Relaxed structures from a DFT study of interstitial Si in Mo5Si3 (I4/mcm)

They can include metastable forms and reference structures, such as a clean host or a free molecule. Learned potentials proposed many of the starting structures, and made any amorphous part.

A periodic cell (Mo80Si49), relaxed in r2SCAN:
129
Lattice="9.6412 -9.6412 0 -9.6412 -9.6412 0 9.6412 0 -9.7875" pbc="T T T"
Mo 10.391 -17.115 -9.783
Si 8.024 -16.079 -9.782
Mo 6.989 -13.713 -9.783
Si 6.404 -11.252 -9.774
Si 16.046 -11.252 -9.786
Mo 7.462 -8.903 -9.753
Si 3.21 -8.058 -9.774
Si 12.851 -8.058 -9.786
Mo 10.391 -7.474 -9.777
Mo 5.559 -7.001 -9.753
Si 8.024 -6.438 -9.778
Mo 6.989 -4.072 -9.777
Mo 12.303 -15.266 -9.668
Si 11.252 -12.852 -9.73
Mo 13.726 -12.317 -9.734
Mo 8.838 -11.801 -9.668
Mo 11.786 -10.378 -9.734
Si 4.899 -14.508 -8.612
Mo 4.811 -9.652 -8.554
Si -0.046 -9.563 -8.612
Mo 14.458 -9.645 -8.55
Mo 9.634 -4.828 -8.586
Mo 9.639 -14.465 -8.54
Si 9.632 -9.633 -8.524
Si 4.83 -4.83 -8.524
Mo 2.771 -13.864 -7.616
Mo 0.599 -11.691 -7.615
Mo 5.555 -12.325 -7.355
Si 3.178 -11.284 -7.433
Mo 2.138 -8.907 -7.355
Si 6.423 -17.68 -7.331
Mo 8.882 -17.117 -7.324
Mo 6.986 -15.222 -7.325
Mo 12.297 -13.726 -7.305
Si 8.014 -12.86 -7.306
Mo 10.377 -11.806 -7.305
Si 12.847 -11.256 -7.317
Mo 7.465 -10.382 -7.313
Mo 11.8 -8.897 -7.321
Si 6.417 -8.045 -7.306
Mo 8.892 -7.484 -7.327
Mo 4.08 -6.997 -7.313
Mo 13.716 -6.991 -7.337
Si 1.602 -6.448 -7.306
Si 11.238 -6.447 -7.333
Mo 6.978 -5.571 -7.327
Si 8.015 -3.224 -7.333
Mo 5.565 -2.663 -7.321
Mo 7.471 -0.746 -7.337
Si 4.815 -14.485 -6.128
Mo 9.634 -14.469 -6.102
Mo 4.777 -9.685 -6.116
Si -0.023 -9.648 -6.128
Si 9.633 -9.64 -6.1
Mo 14.459 -9.645 -6.099
Si 4.822 -4.829 -6.1
Mo 9.645 -4.817 -6.115
Si 1.753 -12.71 -5.934
Si 3.193 -17.627 -4.886
Mo 5.549 -16.623 -4.886
Mo 2.626 -15.086 -4.886
Mo 6.967 -13.73 -4.886
Mo 4.075 -12.353 -4.886
Mo -0.624 -11.837 -4.886
Mo 8.882 -11.803 -4.886
Si -3.166 -11.269 -4.886
Si 6.414 -11.261 -4.886
Mo 2.109 -10.387 -4.886
Mo 11.799 -10.377 -4.886
Mo -2.161 -8.913 -4.886
Mo 7.463 -8.901 -4.886
Si 3.201 -8.048 -4.886
Mo 0.733 -7.495 -4.886
Mo 10.367 -7.478 -4.886
Mo 5.561 -7 -4.886
Si -1.623 -6.444 -4.886
Si 8.037 -6.425 -4.886
Mo 2.659 -5.581 -4.886
Mo 6.984 -4.096 -4.886
Si 1.609 -3.211 -4.886
Mo 4.085 -2.664 -4.886
Si 1.754 -12.709 -3.838
Mo 0.004 -14.458 -3.657
Mo 4.777 -9.685 -3.656
Mo -4.824 -9.645 -3.674
Si 9.633 -9.64 -3.673
Mo -0.007 -4.828 -3.67
Si 4.822 -4.829 -3.673
Si 4.815 -14.485 -3.644
Si -0.023 -9.648 -3.644
Mo 2.158 -18.538 -2.451
Si 8.014 -12.86 -2.467
Mo -4.076 -12.304 -2.451
Mo 7.465 -10.382 -2.459
Si 6.417 -8.045 -2.467
Mo 4.08 -6.997 -2.459
Si 1.602 -6.448 -2.467
Mo 2.656 -4.085 -2.468
Mo 0.736 -2.164 -2.468
Si 3.206 -1.615 -2.455
Mo 4.074 -16.632 -2.435
Si 1.597 -16.088 -2.439
Si -1.626 -12.865 -2.439
Mo 5.555 -12.325 -2.417
Mo -2.17 -10.388 -2.435
Mo 2.138 -8.907 -2.417
Si -3.218 -8.039 -2.441
Mo -0.759 -7.476 -2.448
Mo 8.892 -7.484 -2.446
Mo -2.655 -5.58 -2.448
Mo 6.978 -5.571 -2.446
Si 3.178 -11.284 -2.339
Mo 2.772 -13.864 -2.157
Mo 0.599 -11.691 -2.157
Mo -0.007 -14.469 -1.186
Si 4.899 -14.508 -1.16
Mo 4.811 -9.652 -1.219
Mo -4.824 -9.645 -1.222
Si -0.046 -9.563 -1.16
Si 9.632 -9.632 -1.248
Mo -0.003 -4.824 -1.233
Si 4.83 -4.83 -1.248
Mo 2.662 -5.625 -0.104
Mo -0.804 -2.159 -0.104
Mo -5.557 -12.317 -0.038
Mo -7.497 -10.378 -0.038
Mo 7.462 -8.903 -0.019
Mo 5.559 -7.001 -0.019
Si 1.61 -3.21 -0.043
